Relaxed crystal structures

Zn2CoTeO6 (C2/c), relaxed in r2SCAN+U:
{"group": "C2/c", "cell": {"a": 9.621, "b": 9.029, "c": 5.34, "beta": 97.7}, "sites": [["Zn", "8f", 0.1852, 0.0965, 0.301], ["Co", "4e", 0, 0.413, 0.25], ["Te", "4e", 0, 0.7626, 0.25], ["O", "8f", 0.1041, 0.251, 0.0804], ["O", "8f", 0.1093, 0.4014, 0.6266], ["O", "8f", 0.1265, 0.0939, 0.6408]]}

Zn2CoTeO6 (C2/c), relaxed in r2SCAN+U:
{"group": "C2/c", "cell": {"a": 14.8, "b": 8.814, "c": 10.412, "beta": 93.89}, "sites": [["Te", "4b", 0, 0.5, 0.5], ["Te", "8f", 0.6646, 0.5019, 0.3039], ["Co", "4e", 0.5, 0.804, 0.25], ["Zn", "8f", 0.8641, 0.6384, 0.2381], ["Zn", "8f", 0.5274, 0.3498, 0.0491], ["Co", "8f", 0.6628, 0.7116, 0.0537], ["Zn", "8f", 0.7962, 0.6354, 0.5724], ["O", "8f", 0.9268, 0.6664, 0.5586], ["O", "8f", 0.5962, 0.6519, 0.2048], ["O", "8f", 0.6072, 0.3416, 0.2025], ["O", "8f", 0.754, 0.4737, 0.6731], ["O", "8f", 0.9307, 0.4811, 0.339], ["O", "8f", 0.5793, 0.4884, 0.4374], ["O", "8f", 0.9267, 0.3406, 0.5683], ["O", "8f", 0.7376, 0.6532, 0.3965], ["O", "8f", 0.7306, 0.3472, 0.3978]]}

CoSb2O6 (P42/mnm), relaxed in r2SCAN+U:
{"group": "P4_2/mnm", "cell": {"a": 4.671, "c": 9.327}, "sites": [["Co", "2a", 0, 0, 0], ["Sb", "4e", 0, 0, 0.3322], ["O", "4f", 0.3105, 0.3105, 0], ["O", "8j", 0.3011, 0.3011, 0.3266]]}

Li3Co2GaO6 (P-3m1), relaxed in r2SCAN+U:
{"group": "P-3m1", "cell": {"a": 2.843, "c": 14.112}, "sites": [["Li", "1a", 0, 0, 0], ["Li", "2d", "1/3", "2/3", 0.3284], ["Co", "2d", "1/3", "2/3", 0.8358], ["Ga", "1b", 0, 0, 0.5], ["O", "2c", 0, 0, 0.2359], ["O", "2d", "1/3", "2/3", 0.0926], ["O", "2d", "1/3", "2/3", 0.5778]]}

Li3Co2GaO6 (C2/m), relaxed in r2SCAN+U:
{"group": "C2/m", "cell": {"a": 4.919, "b": 8.524, "c": 4.988, "beta": 109.05}, "sites": [["Ga", "2a", 0, 0, 0], ["Co", "4g", 0, 0.3335, 0], ["Li", "2d", 0, 0.5, 0.5], ["Li", "4h", 0, 0.1728, 0.5], ["O", "4i", 0.7323, 0, 0.2217], ["O", "8j", 0.2436, 0.1704, 0.2209]]}

Zn2CoV2O8 (Cmce), relaxed in r2SCAN+U:
{"group": "Cmce", "cell": {"a": 6.023, "b": 11.518, "c": 8.301}, "sites": [["Zn", "8e", 0.25, 0.1358, 0.25], ["Co", "4a", 0, 0, 0], ["V", "8f", 0, 0.1222, 0.6187], ["O", "8f", 0, -0.0012, 0.2475], ["O", "8f", 0, 0.2496, 0.7268], ["O", "16g", 0.2299, 0.1175, 0.5]]}
